Relaxed structures from a DFT study of these cases:
- tetrakis(dimethylamido)titanium adsorbed on amorphous HfO2 with 6.7 OH per nm²
- the reaction O-H* + Ti(NMe2)4 → O-Ti(NMe2)3* + HNMe2 (Ti(NMe2)4 = tetrakis(dimethylamido)titanium) on amorphous HfO2 with 6.7 OH per nm²
- the reaction Ti(NMe2)4 → Ti(NMe2)3* + NMe2* (Ti(NMe2)4 = tetrakis(dimethylamido)titanium) on amorphous HfO2 with 6.7 OH per nm²

They can include metastable forms and reference structures, such as a clean host or a free molecule. Learned potentials proposed many of the starting structures, and made any amorphous part.

A slab (C8H38Hf28N4O63Ti), relaxed in r2SCAN+rVV10 with the first 49 atoms held:
142
Lattice="11.0452 0 0 -0.3012 10.8186 0 0 0 35" pbc="T T F"
H 3.936 6.808 6
O 4.146 7.474 6.655
H 0.503 1.544 7.021
H 2.618 3.776 7.006
O 1.034 0.885 7.479
O 1.971 3.436 7.627
H 6.892 8.544 7.691
O 1.544 9.102 7.87
O 9.528 8.735 8.066
Hf 3.057 7.979 8.209
H 4.377 10.627 8.22
O 2.018 6.307 8.3
O 4.565 9.685 8.312
O 6.901 8.256 8.61
Hf -0.088 9.996 8.558
O 10.165 4.413 8.75
Hf 2.333 1.742 8.914
O 4.261 1.958 8.916
Hf 1.026 4.792 8.981
H 6.879 6.044 8.958
O 9.872 0.572 9.287
O 6.962 5.309 9.578
O 7.57 2.533 9.751
Hf 8.725 8.243 9.782
O 1.72 0.124 9.932
Hf 5.617 9.168 10.042
O 1.548 3.061 10.13
Hf 8.717 4.309 10.109
O 3.958 7.954 10.117
Hf 5.618 2.347 10.356
O 9.403 6.454 10.39
O 10.53 9.066 10.431
O 5.564 0.263 10.567
Hf 8.797 1.012 10.78
O 7.66 9.826 10.836
O 0.983 5.385 10.872
O 5.046 4.194 10.951
O 6.887 7.56 10.973
O 9.74 2.813 11.216
Hf 6.206 5.764 11.69
O 1.466 8.172 11.661
Hf 0.732 10.249 11.7
Hf -0.152 6.857 11.828
Hf 0.517 3.438 11.92
O 7.726 4.499 11.956
O 4.279 2.08 12.061
O 6.846 1.814 12.203
Hf 3.387 7.977 12.179
O 5.192 9.052 12.168
O 9.969 0.184 12.261
O 1.005 1.496 12.363
O 4.178 6.139 12.355
Hf 5.155 0.308 12.649
O 10.283 5.048 12.606
O 2.783 10.189 12.575
Hf 4.037 3.948 12.802
O 9.414 8.109 12.814
Hf 7.382 8.692 12.751
O 2.058 4.085 13.14
O 6.778 6.885 13.456
O 6.705 10.467 13.484
Hf 7.443 3.168 13.594
O 5.793 4.36 13.605
O 0.438 9.914 13.733
O 0.414 6.855 13.931
Hf 10.761 1.068 13.997
O -0.052 3.156 14.188
O 8.834 1.768 14.311
O 3.011 8.096 14.258
O 4.475 0.066 14.563
O 3.833 2.741 14.606
Hf 10.268 5.15 14.596
Hf 10.155 8.62 14.757
Hf 2.251 10.085 14.752
O 8.299 4.727 14.851
O 7.901 8.746 14.881
O 6.476 1.915 14.996
H 5.612 5.142 14.996
O 1.523 1.218 15.095
Hf 1.892 3.329 15.058
Hf 7.837 0.188 15.153
O 3.22 5.156 15.277
Hf 7.494 6.671 15.367
Hf 1.937 6.811 15.399
O 9.571 10.53 15.389
O 9.528 6.848 15.627
Hf 4.726 1.568 15.931
O 0.783 4.979 15.858
O 5.775 5.596 15.879
O 0.986 8.636 15.866
O 3.352 0.022 16.703
O 6.447 0.123 16.728
O 2.917 3.051 16.966
H 6.338 3.361 17.114
Hf 4.165 4.956 17.091
H 5.92 10.1 17.141
O 5.4 3.169 17.225
O 2.935 6.724 17.228
H 2.631 0.237 17.303
O 7.15 7.364 17.271
H 7.866 7.83 17.709
H 2.455 2.823 17.777
H 3.12 7.305 18.011
H 6.089 6.529 18.133
O 5.349 5.95 18.469
H 4.057 9.726 18.474
H 1.432 5.444 18.869
H 1.79 9.057 18.877
H 1.473 3.699 19.105
H 5.399 8.817 19.208
N 3.361 4.69 19.26
C 1.915 4.652 19.445
C 4.376 9.168 19.363
H 3.731 2.593 19.47
N 3.483 8.036 19.598
H 7.316 5.49 19.723
H 1.43 7.63 19.839
C 2.11 8.48 19.757
C 3.964 3.553 19.96
H 5.055 3.637 19.962
Ti 4.341 6.386 20.186
H 8.1 7.006 20.202
H 4.378 9.862 20.217
H 1.637 4.745 20.501
C 7.399 6.219 20.528
H 1.982 9.113 20.647
N 6.109 6.764 20.867
H 3.611 3.492 20.996
H 7.865 5.727 21.398
H 1.698 6.845 21.736
H 6.85 8.572 21.658
C 6.214 7.722 21.947
N 3.616 5.997 21.96
H 5.232 8.111 22.219
C 2.299 6.309 22.469
H 5.366 5.037 22.614
H 1.742 5.404 22.763
H 6.662 7.274 22.848
C 4.362 5.272 22.966
H 3.865 4.327 23.238
H 2.366 6.941 23.369
H 4.45 5.857 23.895

A slab (C8H38Hf28N4O63Ti), relaxed in r2SCAN+rVV10 with the first 49 atoms held:
142
Lattice="11.0452 0 0 -0.3012 10.8186 0 0 0 35" pbc="T T F"
H 3.936 6.808 6
O 4.146 7.474 6.655
H 0.503 1.544 7.021
H 2.618 3.776 7.006
O 1.034 0.885 7.479
O 1.971 3.436 7.627
H 6.892 8.544 7.691
O 1.544 9.102 7.87
O 9.528 8.735 8.066
Hf 3.057 7.979 8.209
H 4.377 10.627 8.22
O 2.018 6.307 8.3
O 4.565 9.685 8.312
O 6.901 8.256 8.61
Hf -0.088 9.996 8.558
O 10.165 4.413 8.75
Hf 2.333 1.742 8.914
O 4.261 1.958 8.916
Hf 1.026 4.792 8.981
H 6.879 6.044 8.958
O 9.872 0.572 9.287
O 6.962 5.309 9.578
O 7.57 2.533 9.751
Hf 8.725 8.243 9.782
O 1.72 0.124 9.932
Hf 5.617 9.168 10.042
O 1.548 3.061 10.13
Hf 8.717 4.309 10.109
O 3.958 7.954 10.117
Hf 5.618 2.347 10.356
O 9.403 6.454 10.39
O 10.53 9.066 10.431
O 5.564 0.263 10.567
Hf 8.797 1.012 10.78
O 7.66 9.826 10.836
O 0.983 5.385 10.872
O 5.046 4.194 10.951
O 6.887 7.56 10.973
O 9.74 2.813 11.216
Hf 6.206 5.764 11.69
O 1.466 8.172 11.661
Hf 0.732 10.249 11.7
Hf -0.152 6.857 11.828
Hf 0.517 3.438 11.92
O 7.726 4.499 11.956
O 4.279 2.08 12.061
O 6.846 1.814 12.203
Hf 3.387 7.977 12.179
O 5.192 9.052 12.168
O 9.952 0.159 12.249
O 0.971 1.469 12.329
O 4.168 6.11 12.325
O 10.295 5.029 12.585
O 2.801 10.162 12.552
Hf 5.196 0.312 12.674
Hf 3.998 4.021 12.714
O 9.394 8.078 12.794
Hf 7.373 8.723 12.766
O 2.095 3.781 13.191
O 6.719 6.884 13.469
Hf 7.43 3.084 13.642
O 6.698 10.461 13.555
O 5.7 4.185 13.655
O 0.436 9.877 13.71
O 0.389 6.843 13.905
Hf 10.771 1.059 13.971
O -0.082 3.155 14.242
O 3.016 8.077 14.233
O 8.85 1.742 14.263
O 4.387 0.21 14.541
Hf 10.205 5.131 14.567
Hf 10.147 8.568 14.74
Hf 2.24 10.068 14.697
O 8.244 4.694 14.794
H 5.755 4.894 14.925
O 7.941 8.736 14.868
O 3.189 5.094 15.012
O 1.541 1.216 15.065
O 6.511 1.807 15.108
Hf 1.839 3.312 15.222
Hf 7.938 0.18 15.276
O 9.645 10.496 15.335
Hf 7.413 6.702 15.363
Hf 1.927 6.781 15.367
O 9.448 6.808 15.623
O 3.829 2.749 15.729
O 0.725 5.055 15.823
O 5.856 5.332 15.851
O 0.964 8.552 15.854
Hf 4.898 1.136 16.278
H 9.967 2.58 16.552
O 6.14 10.424 16.64
O 3.019 10.489 16.622
H 6.519 3.082 16.672
H 8.439 3.39 16.83
Hf 4.188 4.581 16.789
H 6.093 9.446 16.762
O 6.594 7.657 16.961
O 3.068 6.458 17.108
C 9.132 2.666 17.261
O 2.268 3.678 17.337
H 10.479 0.558 17.425
O 5.913 2.831 17.386
H 2.455 10.362 17.387
N 8.513 1.352 17.473
H 6.01 7.126 17.518
H 1.633 4.306 17.699
H 3.2 6.863 17.968
C 9.584 0.51 18.052
H 8.973 10.285 18.098
H 9.553 3.08 18.189
N 4.9 0.86 18.645
O 4.777 5.225 18.613
H 4.75 9.564 18.582
Ti 6.89 1.553 18.84
H 7.892 4.467 18.783
H 6.847 9.341 18.788
H 2.95 1.648 18.957
H 5.44 4.675 19.041
H 9.856 0.837 19.063
H 4.239 2.834 19.141
H 3.196 10.178 19.16
C 4.281 10.35 19.169
C 3.977 1.792 19.317
C 7.692 4.292 19.839
C 7.212 9.575 19.784
H 8.232 9.173 19.859
N 7.023 3.021 20.047
N 7.512 0.183 20.055
H 7.073 5.124 20.2
H 4.6 10.255 20.213
H 3.97 1.625 20.402
H 8.647 4.34 20.382
H 6.6 9.027 20.515
C 8.228 0.421 21.294
C 6.352 2.971 21.332
H 8.923 10.777 21.252
H 5.531 3.699 21.378
H 8.36 1.483 21.482
H 5.939 1.978 21.518
H 7.046 3.202 22.152
H 7.406 10.789 22.153

A slab (C8H38Hf28N4O63Ti), relaxed in r2SCAN+rVV10 with the first 49 atoms held:
142
Lattice="11.0452 0 0 -0.3012 10.8186 0 0 0 35" pbc="T T F"
H 3.936 6.808 6
O 4.146 7.474 6.655
H 0.503 1.544 7.021
H 2.618 3.776 7.006
O 1.034 0.885 7.479
O 1.971 3.436 7.627
H 6.892 8.544 7.691
O 1.544 9.102 7.87
O 9.528 8.735 8.066
Hf 3.057 7.979 8.209
H 4.377 10.627 8.22
O 2.018 6.307 8.3
O 4.565 9.685 8.312
O 6.901 8.256 8.61
Hf -0.088 9.996 8.558
O 10.165 4.413 8.75
Hf 2.333 1.742 8.914
O 4.261 1.958 8.916
Hf 1.026 4.792 8.981
H 6.879 6.044 8.958
O 9.872 0.572 9.287
O 6.962 5.309 9.578
O 7.57 2.533 9.751
Hf 8.725 8.243 9.782
O 1.72 0.124 9.932
Hf 5.617 9.168 10.042
O 1.548 3.061 10.13
Hf 8.717 4.309 10.109
O 3.958 7.954 10.117
Hf 5.618 2.347 10.356
O 9.403 6.454 10.39
O 10.53 9.066 10.431
O 5.564 0.263 10.567
Hf 8.797 1.012 10.78
O 7.66 9.826 10.836
O 0.983 5.385 10.872
O 5.046 4.194 10.951
O 6.887 7.56 10.973
O 9.74 2.813 11.216
Hf 6.206 5.764 11.69
O 1.466 8.172 11.661
Hf 0.732 10.249 11.7
Hf -0.152 6.857 11.828
Hf 0.517 3.438 11.92
O 7.726 4.499 11.956
O 4.279 2.08 12.061
O 6.846 1.814 12.203
Hf 3.387 7.977 12.179
O 5.192 9.052 12.168
O 9.918 0.175 12.286
O 0.957 1.468 12.341
O 4.161 6.116 12.32
O 10.294 5.036 12.586
O 2.778 10.183 12.56
Hf 5.184 0.317 12.664
Hf 4.022 4.006 12.755
O 9.403 8.091 12.823
Hf 7.379 8.689 12.757
O 2.089 3.847 13.164
O 6.755 6.866 13.457
O 6.698 10.436 13.507
Hf 7.466 3.12 13.597
O 5.773 4.295 13.577
O 0.43 9.896 13.729
O 0.415 6.843 13.91
Hf 10.753 1.059 13.998
O -0.073 3.151 14.214
O 3.017 8.101 14.247
O 8.848 1.766 14.362
O 4.438 0.077 14.548
Hf 10.255 5.134 14.571
O 8.283 4.73 14.79
H 5.724 4.992 14.817
Hf 10.154 8.6 14.77
Hf 2.242 10.087 14.752
O 6.432 1.878 14.872
O 7.892 8.701 14.915
O 3.199 5.191 14.99
O 1.542 1.212 15.077
Hf 7.862 0.151 15.196
Hf 1.872 3.296 15.165
O 3.892 2.859 15.348
Hf 7.492 6.636 15.351
Hf 1.936 6.787 15.363
O 9.6 10.498 15.398
O 9.512 6.816 15.621
O 0.759 5.025 15.829
O 5.819 5.417 15.755
O 0.986 8.609 15.862
Hf 5.002 1.253 16.109
O 6.622 0.145 16.748
Hf 4.2 4.622 16.741
O 3.061 10.724 16.716
O 2.986 6.42 17.162
O 2.362 3.588 17.266
O 7.01 7.091 17.349
H 2.7 0.102 17.384
H 7.7 4.804 17.421
O 5.153 2.824 17.563
H 1.696 4.18 17.634
H 6.231 6.545 17.642
H 9.394 4.432 17.778
H 10.404 10.047 17.814
H 4.871 8.252 17.878
H 3.14 6.855 18.003
H 0.514 8.063 18.088
H 6.553 9.756 18.058
H 5.884 2.879 18.182
C 8.398 4.591 18.227
O 5.058 5.503 18.418
H 8.764 10.263 18.409
C 9.725 9.798 18.638
H 8.108 3.618 18.664
H 10.8 6.64 18.831
N 9.6 8.357 18.782
C 4.987 8.794 18.814
H 4.304 9.649 18.793
C -0.145 7.722 18.896
N 6.384 9.246 18.943
H 5.662 5.002 18.973
Ti 7.936 7.529 19.105
N 8.421 5.626 19.239
H 4.723 8.141 19.648
H 10.12 10.263 19.556
H 6.154 0.309 19.761
H 0.333 7.973 19.856
C 6.463 10.251 20.012
H 10.123 4.752 20.137
H 7.494 10.57 20.165
C 9.11 5.096 20.403
H 8.585 4.219 20.817
H 5.993 6.558 20.861
H 6.098 9.824 20.945
N 7.737 7.721 21.007
H 9.205 5.849 21.182
H 9.412 8.874 21.477
C 6.609 7.059 21.616
C 8.563 8.398 21.969
H 5.958 7.761 22.163
H 6.933 6.291 22.338
H 8.005 9.175 22.518
H 8.956 7.701 22.728

A slab (C8H38Hf28N4O63Ti), relaxed in r2SCAN+rVV10 with the first 49 atoms held:
142
Lattice="11.0452 0 0 -0.3012 10.8186 0 0 0 35" pbc="T T F"
H 3.936 6.808 6
O 4.146 7.474 6.655
H 0.503 1.544 7.021
H 2.618 3.776 7.006
O 1.034 0.885 7.479
O 1.971 3.436 7.627
H 6.892 8.544 7.691
O 1.544 9.102 7.87
O 9.528 8.735 8.066
Hf 3.057 7.979 8.209
H 4.377 10.627 8.22
O 2.018 6.307 8.3
O 4.565 9.685 8.312
O 6.901 8.256 8.61
Hf -0.088 9.996 8.558
O 10.165 4.413 8.75
Hf 2.333 1.742 8.914
O 4.261 1.958 8.916
Hf 1.026 4.792 8.981
H 6.879 6.044 8.958
O 9.872 0.572 9.287
O 6.962 5.309 9.578
O 7.57 2.533 9.751
Hf 8.725 8.243 9.782
O 1.72 0.124 9.932
Hf 5.617 9.168 10.042
O 1.548 3.061 10.13
Hf 8.717 4.309 10.109
O 3.958 7.954 10.117
Hf 5.618 2.347 10.356
O 9.403 6.454 10.39
O 10.53 9.066 10.431
O 5.564 0.263 10.567
Hf 8.797 1.012 10.78
O 7.66 9.826 10.836
O 0.983 5.385 10.872
O 5.046 4.194 10.951
O 6.887 7.56 10.973
O 9.74 2.813 11.216
Hf 6.206 5.764 11.69
O 1.466 8.172 11.661
Hf 0.732 10.249 11.7
Hf -0.152 6.857 11.828
Hf 0.517 3.438 11.92
O 7.726 4.499 11.956
O 4.279 2.08 12.061
O 6.846 1.814 12.203
Hf 3.387 7.977 12.179
O 5.192 9.052 12.168
O 9.953 0.163 12.265
O 0.977 1.477 12.335
O 4.172 6.113 12.327
O 2.799 10.175 12.542
Hf 5.148 0.299 12.631
O 10.296 5.038 12.589
Hf 7.381 8.697 12.745
Hf 4.025 4.006 12.759
O 9.404 8.091 12.789
O 2.089 3.875 13.162
O 6.728 6.885 13.463
O 6.684 10.457 13.492
Hf 7.471 3.118 13.618
O 5.767 4.239 13.606
O 0.451 9.906 13.733
O 0.388 6.871 13.919
Hf 10.787 1.063 13.988
O -0.074 3.155 14.223
O 3.015 8.115 14.248
O 8.856 1.724 14.268
O 4.422 0.173 14.521
Hf 10.226 5.151 14.571
Hf 10.159 8.592 14.747
O 8.281 4.698 14.803
O 7.938 8.758 14.838
Hf 2.253 10.087 14.774
H 5.779 4.87 14.918
O 3.203 5.211 15.017
Hf 7.903 0.13 15.145
O 1.572 1.236 15.058
O 6.557 1.859 15.107
Hf 1.865 3.331 15.158
O 3.897 2.866 15.319
Hf 7.421 6.683 15.369
Hf 1.936 6.802 15.391
O 9.624 10.518 15.396
O 9.46 6.834 15.619
O 0.742 5.046 15.817
O 5.869 5.313 15.834
O 0.98 8.618 15.872
Hf 4.907 1.312 16.101
O 3.112 10.671 16.699
O 6.241 10.694 16.723
Hf 4.177 4.69 16.811
O 6.683 7.609 16.983
H 6.144 9.765 17.008
O 2.947 6.461 17.195
O 2.335 3.608 17.257
H 0.979 1.296 17.549
H 6.073 7.093 17.533
H 2.54 10.588 17.508
O 5.015 2.802 17.622
H 1.655 4.199 17.602
H -0.18 10.58 17.564
H 10.476 6.314 17.772
H 9.181 8.495 17.909
H 2.942 6.984 18.034
C 0.612 0.495 18.202
H 5.356 2.8 18.518
O 5.026 5.496 18.474
H 4.146 9.375 18.653
H 5.845 5.127 18.813
C 10.816 6.49 18.798
H 10.914 0.936 18.886
H 0.775 6.071 18.898
N 1.419 10.709 18.93
H 2.82 1.688 19.011
C 9.525 8.517 18.953
N -0.219 7.902 19.108
H 4.972 7.894 19.171
H 9.542 9.559 19.284
H 10.144 5.942 19.477
H 8.762 7.99 19.545
C 4.215 8.634 19.452
C 2.451 0.901 19.683
N 2.926 7.988 19.657
Ti 1.232 8.935 19.726
H 3.313 0.459 20.19
H 3.65 6.098 20.253
H 1.819 1.383 20.443
H 4.574 9.133 20.368
C 3.023 6.908 20.639
H 2.031 6.506 20.864
H 3.459 7.264 21.583
N 0.876 9.199 21.593
H 9.926 8.562 21.659
H 2.866 9.803 21.924
C 10.706 8.929 22.325
C 1.926 9.674 22.467
H 10.329 9.832 22.83
H 1.672 10.64 22.928
H -0.175 8.171 23.106
H 2.116 8.963 23.285

A slab (C8H38Hf28N4O63Ti), relaxed in r2SCAN+rVV10 with the first 49 atoms held:
142
Lattice="11.0452 0 0 -0.3012 10.8186 0 0 0 35" pbc="T T F"
H 3.936 6.808 6
O 4.146 7.474 6.655
H 0.503 1.544 7.021
H 2.618 3.776 7.006
O 1.034 0.885 7.479
O 1.971 3.436 7.627
H 6.892 8.544 7.691
O 1.544 9.102 7.87
O 9.528 8.735 8.066
Hf 3.057 7.979 8.209
H 4.377 10.627 8.22
O 2.018 6.307 8.3
O 4.565 9.685 8.312
O 6.901 8.256 8.61
Hf -0.088 9.996 8.558
O 10.165 4.413 8.75
Hf 2.333 1.742 8.914
O 4.261 1.958 8.916
Hf 1.026 4.792 8.981
H 6.879 6.044 8.958
O 9.872 0.572 9.287
O 6.962 5.309 9.578
O 7.57 2.533 9.751
Hf 8.725 8.243 9.782
O 1.72 0.124 9.932
Hf 5.617 9.168 10.042
O 1.548 3.061 10.13
Hf 8.717 4.309 10.109
O 3.958 7.954 10.117
Hf 5.618 2.347 10.356
O 9.403 6.454 10.39
O 10.53 9.066 10.431
O 5.564 0.263 10.567
Hf 8.797 1.012 10.78
O 7.66 9.826 10.836
O 0.983 5.385 10.872
O 5.046 4.194 10.951
O 6.887 7.56 10.973
O 9.74 2.813 11.216
Hf 6.206 5.764 11.69
O 1.466 8.172 11.661
Hf 0.732 10.249 11.7
Hf -0.152 6.857 11.828
Hf 0.517 3.438 11.92
O 7.726 4.499 11.956
O 4.279 2.08 12.061
O 6.846 1.814 12.203
Hf 3.387 7.977 12.179
O 5.192 9.052 12.168
O 9.964 0.164 12.259
O 0.986 1.483 12.344
O 4.176 6.115 12.335
O 2.794 10.177 12.546
Hf 5.153 0.3 12.635
O 10.297 5.04 12.597
Hf 7.388 8.704 12.739
Hf 4.031 3.993 12.784
O 9.411 8.093 12.79
O 2.084 3.903 13.16
O 6.743 6.89 13.464
O 6.693 10.464 13.479
Hf 7.49 3.13 13.6
O 5.789 4.262 13.601
O 0.453 9.908 13.731
O 0.392 6.873 13.926
Hf 10.792 1.065 13.991
O 8.864 1.728 14.248
O -0.069 3.16 14.23
O 3.012 8.113 14.247
O 4.433 0.136 14.527
Hf 10.228 5.159 14.583
O 8.289 4.7 14.807
Hf 10.159 8.6 14.752
O 7.947 8.773 14.827
Hf 2.252 10.086 14.761
H 5.818 4.865 14.912
O 3.209 5.219 15.035
Hf 7.91 0.136 15.135
O 1.565 1.232 15.08
O 6.566 1.876 15.076
O 3.899 2.856 15.195
Hf 1.867 3.33 15.152
Hf 7.411 6.709 15.364
Hf 1.93 6.805 15.387
O 9.631 10.524 15.396
O 9.454 6.848 15.626
O 0.745 5.047 15.834
O 5.9 5.31 15.834
O 0.993 8.627 15.869
Hf 4.923 1.357 16.063
O 3.104 10.717 16.712
O 6.208 10.682 16.666
Hf 4.212 4.694 16.81
H 9.54 2.911 16.932
O 6.54 7.715 16.878
H 6.092 9.739 16.904
H 8.633 1.414 17.212
O 2.379 3.577 17.24
O 2.936 6.45 17.203
H 2.776 0.003 17.431
H 7.83 2.988 17.392
O 5.073 2.844 17.545
H 5.954 7.194 17.452
C 8.769 2.45 17.57
H 1.707 4.168 17.6
H 9.001 5.171 17.951
H 3.163 6.952 17.99
H 8.148 6.693 18.295
H 5.55 2.81 18.419
O 5.006 5.584 18.442
H 0.171 2.193 18.624
C 8.694 5.855 18.745
H 5.846 5.25 18.79
H 10.321 0.686 18.851
N 9.148 2.435 18.96
C 10.39 1.732 19.186
H 9.609 6.27 19.194
H 5.127 0.716 19.325
H 6.889 0.569 19.382
N 7.879 5.168 19.731
C 6.026 0.985 19.903
N 6.149 2.428 20.042
Ti 7.914 3.291 20.117
H 10.642 1.744 20.246
H 4.068 2.784 20.198
H 6.654 6.801 20.293
C 5.002 2.991 20.741
C 7.357 6.082 20.733
H 5.088 4.077 20.817
H 5.932 0.487 20.88
H 8.168 6.652 21.21
H 6.828 5.536 21.52
H 4.902 2.572 21.753
H 9.799 4.799 21.774
N 8.616 3.069 21.869
H 7.583 1.287 22.265
C 9.564 3.986 22.464
C 8.294 1.964 22.743
H 10.505 3.475 22.715
H 9.192 1.383 23
H 9.173 4.426 23.393
H 7.849 2.311 23.687

A slab (C8H38Hf28N4O63Ti), relaxed in r2SCAN+rVV10 with the first 49 atoms held:
142
Lattice="11.0452 0 0 -0.3012 10.8186 0 0 0 35" pbc="T T F"
H 3.936 6.808 6
O 4.146 7.474 6.655
H 0.503 1.544 7.021
H 2.618 3.776 7.006
O 1.034 0.885 7.479
O 1.971 3.436 7.627
H 6.892 8.544 7.691
O 1.544 9.102 7.87
O 9.528 8.735 8.066
Hf 3.057 7.979 8.209
H 4.377 10.627 8.22
O 2.018 6.307 8.3
O 4.565 9.685 8.312
O 6.901 8.256 8.61
Hf -0.088 9.996 8.558
O 10.165 4.413 8.75
Hf 2.333 1.742 8.914
O 4.261 1.958 8.916
Hf 1.026 4.792 8.981
H 6.879 6.044 8.958
O 9.872 0.572 9.287
O 6.962 5.309 9.578
O 7.57 2.533 9.751
Hf 8.725 8.243 9.782
O 1.72 0.124 9.932
Hf 5.617 9.168 10.042
O 1.548 3.061 10.13
Hf 8.717 4.309 10.109
O 3.958 7.954 10.117
Hf 5.618 2.347 10.356
O 9.403 6.454 10.39
O 10.53 9.066 10.431
O 5.564 0.263 10.567
Hf 8.797 1.012 10.78
O 7.66 9.826 10.836
O 0.983 5.385 10.872
O 5.046 4.194 10.951
O 6.887 7.56 10.973
O 9.74 2.813 11.216
Hf 6.206 5.764 11.69
O 1.466 8.172 11.661
Hf 0.732 10.249 11.7
Hf -0.152 6.857 11.828
Hf 0.517 3.438 11.92
O 7.726 4.499 11.956
O 4.279 2.08 12.061
O 6.846 1.814 12.203
Hf 3.387 7.977 12.179
O 5.192 9.052 12.168
O 9.969 0.185 12.26
O 1.006 1.496 12.362
O 4.178 6.139 12.353
O 10.281 5.049 12.604
O 2.783 10.188 12.576
Hf 5.156 0.309 12.65
Hf 4.037 3.948 12.799
O 9.413 8.109 12.818
Hf 7.381 8.689 12.754
O 2.059 4.09 13.139
O 6.777 6.881 13.456
O 6.706 10.465 13.486
Hf 7.44 3.169 13.593
O 5.791 4.363 13.607
O 0.436 9.914 13.732
O 0.416 6.853 13.933
Hf 10.758 1.068 13.995
O -0.053 3.156 14.181
O 8.832 1.77 14.312
O 3.012 8.096 14.262
O 4.474 0.069 14.563
O 3.831 2.743 14.598
Hf 10.27 5.15 14.593
Hf 2.25 10.086 14.75
O 8.299 4.728 14.85
Hf 10.155 8.619 14.76
O 7.894 8.737 14.89
O 6.472 1.918 14.993
H 5.59 5.162 15.009
O 1.518 1.22 15.092
Hf 1.891 3.325 15.052
Hf 7.835 0.191 15.154
O 3.221 5.159 15.288
Hf 7.5 6.661 15.367
Hf 1.936 6.814 15.407
O 9.566 10.528 15.385
O 9.534 6.845 15.629
Hf 4.722 1.575 15.93
O 0.783 4.974 15.855
O 5.762 5.612 15.89
O 0.986 8.64 15.864
O 3.346 0.029 16.697
O 6.447 0.137 16.729
O 2.918 3.041 16.958
H 6.335 3.375 17.105
Hf 4.156 4.965 17.103
O 5.397 3.183 17.216
H 5.921 10.12 17.153
H 2.629 0.226 17.308
O 2.904 6.713 17.251
O 7.196 7.292 17.302
H 7.95 7.692 17.742
H 2.436 2.8 17.755
H 3.062 7.285 18.06
H 6.106 6.485 18.156
H 1.432 4.876 18.314
H 4.101 9.655 18.296
O 5.321 5.974 18.504
H 5.421 8.518 18.61
C 4.56 9.017 19.061
H 1.885 9.186 19.126
C 1.848 4.56 19.274
N 3.32 4.634 19.267
H 3.715 2.533 19.417
H 1.499 3.536 19.475
N 3.598 8.034 19.544
C 3.956 3.482 19.919
H 5.043 3.586 19.87
H 6.917 7.651 19.93
H 4.92 9.668 19.873
H 1.402 5.2 20.039
C 2.372 8.686 19.977
Ti 4.26 6.305 20.205
H 7.785 6.148 20.281
H 1.675 7.954 20.384
C 7.12 6.917 20.709
H 2.561 9.448 20.747
H 3.671 3.375 20.971
N 5.895 6.354 21.233
H 7.68 7.429 21.505
H 2.096 4.228 21.806
N 3.117 6.072 21.772
H 6.83 4.672 22.114
H 3.942 7.968 22.234
C 2.281 5.098 22.428
C 6.167 5.512 22.376
H 1.303 5.525 22.698
C 3.311 7.198 22.678
H 5.242 5.097 22.777
H 2.347 7.658 22.941
H 6.671 6.076 23.177
H 2.74 4.749 23.368
H 3.792 6.878 23.615
